Relaxed structures from a DFT study of Ru(dmbd)(CO) adsorbed on Ru(0001)

They can include metastable forms and reference structures, such as a clean host or a free molecule. Learned potentials proposed many of the starting structures, and made any amorphous part.

A slab (C7H10ORu65), relaxed in rev-vdW-DF2 with the first 32 atoms held:
83
Lattice="10.8425 0 0 -5.4212 9.3898 0 0 0 25" pbc="T T F"
Ru 0 1.565 6
Ru 2.711 1.565 6
Ru 5.421 1.565 6
Ru 8.132 1.565 6
Ru -1.355 3.912 6
Ru 1.355 3.912 6
Ru 4.066 3.912 6
Ru 6.777 3.912 6
Ru -2.711 6.26 6
Ru 0 6.26 6
Ru 2.711 6.26 6
Ru 5.421 6.26 6
Ru -4.066 8.607 6
Ru -1.355 8.607 6
Ru 1.355 8.607 6
Ru 4.066 8.607 6
Ru 1.355 0.783 8.138
Ru 4.066 0.783 8.138
Ru 6.777 0.783 8.138
Ru 9.487 0.783 8.138
Ru 0 3.13 8.138
Ru 2.711 3.13 8.138
Ru 5.421 3.13 8.138
Ru 8.132 3.13 8.138
Ru -1.355 5.477 8.138
Ru 1.355 5.477 8.138
Ru 4.066 5.477 8.138
Ru 6.777 5.477 8.138
Ru -2.711 7.825 8.138
Ru 0 7.825 8.138
Ru 2.711 7.825 8.138
Ru 5.421 7.825 8.138
Ru 0.006 1.547 10.259
Ru 2.714 1.567 10.262
Ru 5.427 1.563 10.269
Ru 8.143 1.565 10.262
Ru -1.347 3.909 10.261
Ru 1.361 3.909 10.261
Ru 4.074 3.911 10.281
Ru 6.782 3.908 10.279
Ru -2.7 6.259 10.28
Ru 0.006 6.255 10.264
Ru 2.714 6.258 10.277
Ru 5.427 6.252 10.278
Ru -4.063 8.597 10.262
Ru -1.348 8.606 10.266
Ru 1.361 8.607 10.266
Ru 4.075 8.596 10.257
Ru 4.058 0.782 12.329
Ru 6.788 0.783 12.329
Ru 2.734 3.135 12.339
Ru 5.424 3.122 12.334
Ru 8.118 3.129 12.34
Ru -1.372 5.499 12.331
Ru 1.379 5.499 12.329
Ru 4.064 5.484 12.335
Ru 6.784 5.485 12.334
Ru -2.714 7.841 12.328
Ru 0.003 7.832 12.329
Ru 2.716 7.839 12.329
Ru 5.425 7.808 12.334
Ru 9.419 0.743 12.364
Ru 1.423 0.755 12.36
Ru 0.005 3.192 12.401
Ru -0.002 1.523 14.392
C -0.047 3.514 14.41
O -0.093 4.412 15.198
H 8.426 0.358 15.499
H 2.486 0.605 15.54
C 9.507 0.309 15.64
H 4.496 8.689 15.554
H -4.307 8.786 15.576
C 1.414 0.443 15.664
C -0.732 1.291 16.484
C 0.702 1.361 16.497
H 8.245 2.316 16.767
H 2.442 2.582 16.805
C 9.253 2.295 17.202
C 1.445 2.435 17.241
H -1.178 3.311 17.173
H 0.923 3.398 17.244
H 9.154 1.998 18.26
H 1.584 2.119 18.289

A slab (C7H10ORu65), relaxed in rev-vdW-DF2 with the first 32 atoms held:
83
Lattice="10.8425 0 0 -5.4212 9.3898 0 0 0 25" pbc="T T F"
Ru 0 1.565 6
Ru 2.711 1.565 6
Ru 5.421 1.565 6
Ru 8.132 1.565 6
Ru -1.355 3.912 6
Ru 1.355 3.912 6
Ru 4.066 3.912 6
Ru 6.777 3.912 6
Ru -2.711 6.26 6
Ru 0 6.26 6
Ru 2.711 6.26 6
Ru 5.421 6.26 6
Ru -4.066 8.607 6
Ru -1.355 8.607 6
Ru 1.355 8.607 6
Ru 4.066 8.607 6
Ru 1.355 0.783 8.138
Ru 4.066 0.783 8.138
Ru 6.777 0.783 8.138
Ru 9.487 0.783 8.138
Ru 0 3.13 8.138
Ru 2.711 3.13 8.138
Ru 5.421 3.13 8.138
Ru 8.132 3.13 8.138
Ru -1.355 5.477 8.138
Ru 1.355 5.477 8.138
Ru 4.066 5.477 8.138
Ru 6.777 5.477 8.138
Ru -2.711 7.825 8.138
Ru 0 7.825 8.138
Ru 2.711 7.825 8.138
Ru 5.421 7.825 8.138
Ru -1.335 3.92 10.244
Ru 4.06 3.919 10.247
Ru 6.787 3.902 10.243
Ru 0.01 1.56 10.267
Ru 2.707 1.561 10.272
Ru 5.43 1.563 10.269
Ru 8.128 1.563 10.274
Ru 1.365 3.909 10.264
Ru 5.445 6.245 10.276
Ru -2.717 6.25 10.265
Ru 0.008 6.265 10.285
Ru 2.712 6.266 10.282
Ru -4.059 8.596 10.268
Ru -1.35 8.595 10.285
Ru 1.36 8.613 10.265
Ru 4.073 8.601 10.284
Ru 1.347 0.765 12.328
Ru 4.017 0.784 12.33
Ru 9.523 0.786 12.328
Ru -0.001 3.136 12.323
Ru 2.72 3.138 12.326
Ru 5.304 3.09 12.327
Ru 8.265 3.085 12.331
Ru 1.358 5.447 12.329
Ru -1.332 5.477 12.326
Ru 4.042 5.487 12.325
Ru -2.723 7.814 12.333
Ru 2.728 7.818 12.338
Ru 5.433 7.824 12.334
Ru 0.014 7.813 12.358
Ru 6.744 0.777 12.47
Ru 6.775 5.487 12.459
Ru 6.788 3.402 14.217
C 1.259 8.912 14.269
H 0.438 8.153 14.413
H 4.199 0.354 14.563
C 6.724 5.378 14.55
H 2.217 8.46 14.593
H 9.095 0.79 14.676
C 6.313 0.81 14.868
C 4.853 0.933 15.255
H 4.477 1.962 15.281
O 6.683 6.157 15.445
C 7.281 1.668 15.538
C 8.723 1.239 15.62
H 9.382 2.085 15.859
H 4.702 0.477 16.252
C 6.867 2.819 16.285
H 8.842 0.471 16.405
H 5.845 2.921 16.66
H 7.62 3.327 16.89

A slab (C7H10ORu65), relaxed in rev-vdW-DF2 with the first 32 atoms held:
83
Lattice="10.8425 0 0 -5.4212 9.3898 0 0 0 25" pbc="T T F"
Ru 0 1.565 6
Ru 2.711 1.565 6
Ru 5.421 1.565 6
Ru 8.132 1.565 6
Ru -1.355 3.912 6
Ru 1.355 3.912 6
Ru 4.066 3.912 6
Ru 6.777 3.912 6
Ru -2.711 6.26 6
Ru 0 6.26 6
Ru 2.711 6.26 6
Ru 5.421 6.26 6
Ru -4.066 8.607 6
Ru -1.355 8.607 6
Ru 1.355 8.607 6
Ru 4.066 8.607 6
Ru 1.355 0.783 8.138
Ru 4.066 0.783 8.138
Ru 6.777 0.783 8.138
Ru 9.487 0.783 8.138
Ru 0 3.13 8.138
Ru 2.711 3.13 8.138
Ru 5.421 3.13 8.138
Ru 8.132 3.13 8.138
Ru -1.355 5.477 8.138
Ru 1.355 5.477 8.138
Ru 4.066 5.477 8.138
Ru 6.777 5.477 8.138
Ru -2.711 7.825 8.138
Ru 0 7.825 8.138
Ru 2.711 7.825 8.138
Ru 5.421 7.825 8.138
Ru -1.345 3.909 10.243
Ru -2.726 6.269 10.249
Ru 0.009 6.253 10.245
Ru 0.007 1.559 10.259
Ru 2.72 1.56 10.28
Ru 5.428 1.561 10.266
Ru 8.142 1.565 10.273
Ru 1.36 3.91 10.261
Ru 4.075 3.908 10.28
Ru 6.785 3.906 10.274
Ru 2.719 6.256 10.26
Ru 5.426 6.257 10.276
Ru -4.06 8.605 10.276
Ru -1.346 8.604 10.274
Ru 1.361 8.599 10.273
Ru 4.071 8.604 10.274
Ru 1.354 0.75 12.325
Ru 4.085 0.769 12.332
Ru 6.781 0.781 12.331
Ru 9.491 0.779 12.333
Ru 5.443 3.12 12.332
Ru 8.149 3.135 12.344
Ru -1.369 5.488 12.311
Ru 4.095 5.495 12.326
Ru 6.779 5.475 12.332
Ru -2.707 7.823 12.331
Ru 0.005 7.81 12.344
Ru 2.715 7.822 12.333
Ru 5.425 7.824 12.339
Ru -0.014 3.113 12.398
Ru 2.75 3.108 12.371
Ru 1.358 5.499 12.403
C 1.212 3.996 13.944
O 2.188 3.435 14.495
Ru -0.458 4.931 14.472
H -1.433 2.603 15.858
H 7.274 5.484 15.854
H 1.028 6.915 15.936
H -2.537 7.287 15.878
H 7.381 3.716 15.99
C -0.853 3.505 16.061
C 0.543 5.952 16.107
H -0.966 8.092 16.073
C -1.581 4.706 16.334
C 7.757 4.662 16.4
C -0.865 5.96 16.357
C -1.597 7.275 16.445
H 0.141 3.319 16.477
H 1.202 5.181 16.514
H 7.435 4.728 17.454
H -1.841 7.487 17.501

A slab (C7H10ORu65), relaxed in rev-vdW-DF2 with the first 32 atoms held:
83
Lattice="10.8425 0 0 -5.4212 9.3898 0 0 0 25" pbc="T T F"
Ru 0 1.565 6
Ru 2.711 1.565 6
Ru 5.421 1.565 6
Ru 8.132 1.565 6
Ru -1.355 3.912 6
Ru 1.355 3.912 6
Ru 4.066 3.912 6
Ru 6.777 3.912 6
Ru -2.711 6.26 6
Ru 0 6.26 6
Ru 2.711 6.26 6
Ru 5.421 6.26 6
Ru -4.066 8.607 6
Ru -1.355 8.607 6
Ru 1.355 8.607 6
Ru 4.066 8.607 6
Ru 1.355 0.783 8.138
Ru 4.066 0.783 8.138
Ru 6.777 0.783 8.138
Ru 9.487 0.783 8.138
Ru 0 3.13 8.138
Ru 2.711 3.13 8.138
Ru 5.421 3.13 8.138
Ru 8.132 3.13 8.138
Ru -1.355 5.477 8.138
Ru 1.355 5.477 8.138
Ru 4.066 5.477 8.138
Ru 6.777 5.477 8.138
Ru -2.711 7.825 8.138
Ru 0 7.825 8.138
Ru 2.711 7.825 8.138
Ru 5.421 7.825 8.138
Ru -1.334 3.921 10.244
Ru 4.06 3.919 10.247
Ru 6.787 3.902 10.243
Ru 0.01 1.56 10.267
Ru 2.708 1.561 10.272
Ru 5.43 1.563 10.269
Ru 8.129 1.563 10.274
Ru 1.365 3.91 10.264
Ru -2.717 6.25 10.265
Ru 5.445 6.246 10.276
Ru 0.008 6.266 10.286
Ru 2.713 6.267 10.282
Ru -4.059 8.596 10.268
Ru -1.35 8.596 10.284
Ru 1.361 8.613 10.266
Ru 4.073 8.601 10.284
Ru 1.349 0.766 12.328
Ru 4.018 0.784 12.329
Ru 9.524 0.787 12.327
Ru -0.001 3.137 12.322
Ru 2.721 3.138 12.327
Ru 5.303 3.089 12.327
Ru 8.265 3.086 12.33
Ru 1.358 5.449 12.329
Ru -1.331 5.478 12.326
Ru 4.042 5.488 12.326
Ru -2.723 7.815 12.333
Ru 2.728 7.818 12.338
Ru 5.434 7.823 12.334
Ru 0.014 7.814 12.357
Ru 6.745 0.778 12.47
Ru 6.776 5.487 12.458
Ru 6.796 3.403 14.218
C 1.273 8.927 14.278
H 0.452 8.171 14.427
H 4.22 0.377 14.598
C 6.736 5.379 14.55
H 2.233 8.473 14.594
H 9.115 0.793 14.662
C 6.337 0.826 14.883
C 4.881 0.951 15.286
H 4.507 1.981 15.315
O 6.701 6.159 15.443
C 7.314 1.68 15.542
C 8.756 1.249 15.608
H 9.419 2.095 15.834
H 4.741 0.496 16.285
C 6.911 2.835 16.288
H 8.883 0.484 16.396
H 5.896 2.94 16.68
H 7.675 3.348 16.877

A slab (C7H10ORu65), relaxed in rev-vdW-DF2 with the first 32 atoms held:
83
Lattice="10.8425 0 0 -5.4212 9.3898 0 0 0 25" pbc="T T F"
Ru 0 1.565 6
Ru 2.711 1.565 6
Ru 5.421 1.565 6
Ru 8.132 1.565 6
Ru -1.355 3.912 6
Ru 1.355 3.912 6
Ru 4.066 3.912 6
Ru 6.777 3.912 6
Ru -2.711 6.26 6
Ru 0 6.26 6
Ru 2.711 6.26 6
Ru 5.421 6.26 6
Ru -4.066 8.607 6
Ru -1.355 8.607 6
Ru 1.355 8.607 6
Ru 4.066 8.607 6
Ru 1.355 0.783 8.138
Ru 4.066 0.783 8.138
Ru 6.777 0.783 8.138
Ru 9.487 0.783 8.138
Ru 0 3.13 8.138
Ru 2.711 3.13 8.138
Ru 5.421 3.13 8.138
Ru 8.132 3.13 8.138
Ru -1.355 5.477 8.138
Ru 1.355 5.477 8.138
Ru 4.066 5.477 8.138
Ru 6.777 5.477 8.138
Ru -2.711 7.825 8.138
Ru 0 7.825 8.138
Ru 2.711 7.825 8.138
Ru 5.421 7.825 8.138
Ru 6.777 3.91 10.244
Ru -2.709 6.259 10.25
Ru 0.013 6.261 10.247
Ru 0.005 1.552 10.263
Ru 2.716 1.561 10.268
Ru 5.435 1.565 10.273
Ru 8.141 1.563 10.264
Ru -1.35 3.902 10.255
Ru 1.366 3.908 10.272
Ru 4.073 3.912 10.273
Ru 2.718 6.258 10.281
Ru 5.429 6.258 10.28
Ru -4.057 8.603 10.269
Ru -1.348 8.602 10.268
Ru 1.366 8.607 10.27
Ru 4.075 8.597 10.281
Ru 1.38 0.783 12.325
Ru 4.069 0.782 12.329
Ru 6.752 0.773 12.328
Ru 2.723 3.123 12.329
Ru 5.431 3.124 12.332
Ru -1.337 5.523 12.323
Ru 1.339 5.475 12.349
Ru 4.075 5.475 12.334
Ru 6.798 5.468 12.343
Ru -2.706 7.815 12.332
Ru 0.006 7.825 12.329
Ru 2.704 7.808 12.333
Ru 5.442 7.818 12.334
Ru 9.492 0.738 12.372
Ru 0.072 3.139 12.366
Ru 8.121 3.147 12.412
C 9.202 2.431 14.027
Ru -1.255 4.319 14.445
O 9.306 1.318 14.557
H 1.341 3.635 15.556
H 1.738 5.927 15.679
H 0.41 7.106 15.721
C 0.303 3.738 15.876
H -1.663 7.368 15.873
H 7.322 4.329 16.232
C -0.155 5.048 16.208
C 0.811 6.204 16.2
H -0.12 2.84 16.333
C 8.394 4.129 16.272
H -3.221 6.632 16.311
C -1.572 5.249 16.398
C -2.146 6.636 16.534
H 8.659 3.141 16.655
H 1.073 6.466 17.241
H -2.015 6.986 17.572
